Relaxed surfaces of NdOF (R-3m)

Miller indices refer to the conventional cell with roughly a = 4.0 Å, c = 19.6 Å. A slab's termination, or an adsorbate's site, needn't be the most stable one. Unless it was free, the lattice is the bulk crystal's, which may come from another functional.

A (10-10) slab (18 F, 18 Nd and 18 O atoms), relaxed in r2SCAN:
54
Lattice="3.9661 0 0 0 19.7273 0 0 0 28.1141" pbc="T T F"
F 0 11.612 7.573
Nd 1.983 11.04 8.791
F 1.983 18.245 8.782
O 1.983 8.84 8.936
F 0 5.666 10.023
Nd 0 8.249 10.026
Nd 0 17.692 9.999
O 0 10.592 10.071
O 0 15.496 10.158
F 1.983 12.447 10.843
F 1.983 7.206 11.2
O 1.983 2.477 11.342
Nd 1.983 4.738 11.301
Nd 1.983 14.921 11.264
O 1.983 17.24 11.296
F 0 19.129 11.994
Nd 0 11.312 12.236
O 0 8.903 12.302
F 0 13.772 12.346
Nd 0 1.862 12.409
O 0 4.222 12.445
Nd 1.983 8.349 13.41
O 1.983 10.763 13.382
F 1.983 0.687 13.513
F 1.983 5.848 13.484
Nd 1.983 17.963 13.451
O 1.983 15.473 13.574
O 0 17.406 14.54
F 0 7.304 14.63
F 0 12.465 14.601
O 0 2.388 14.732
Nd 0 4.803 14.704
Nd 0 14.916 14.663
O 1.983 8.929 15.669
Nd 1.983 11.289 15.705
O 1.983 4.249 15.812
F 1.983 19.107 15.768
Nd 1.983 1.84 15.878
F 1.983 13.75 16.12
Nd 0 8.414 16.814
O 0 10.674 16.772
O 0 15.639 16.818
F 0 5.945 16.914
Nd 0 17.958 16.85
F 0 0.704 17.271
O 1.983 2.559 18.044
O 1.983 17.383 17.956
Nd 1.983 4.903 18.089
F 1.983 7.486 18.091
Nd 1.983 15.187 18.115
O 0 4.312 19.178
Nd 0 2.112 19.324
F 0 14.634 19.332
F 1.983 1.539 20.541
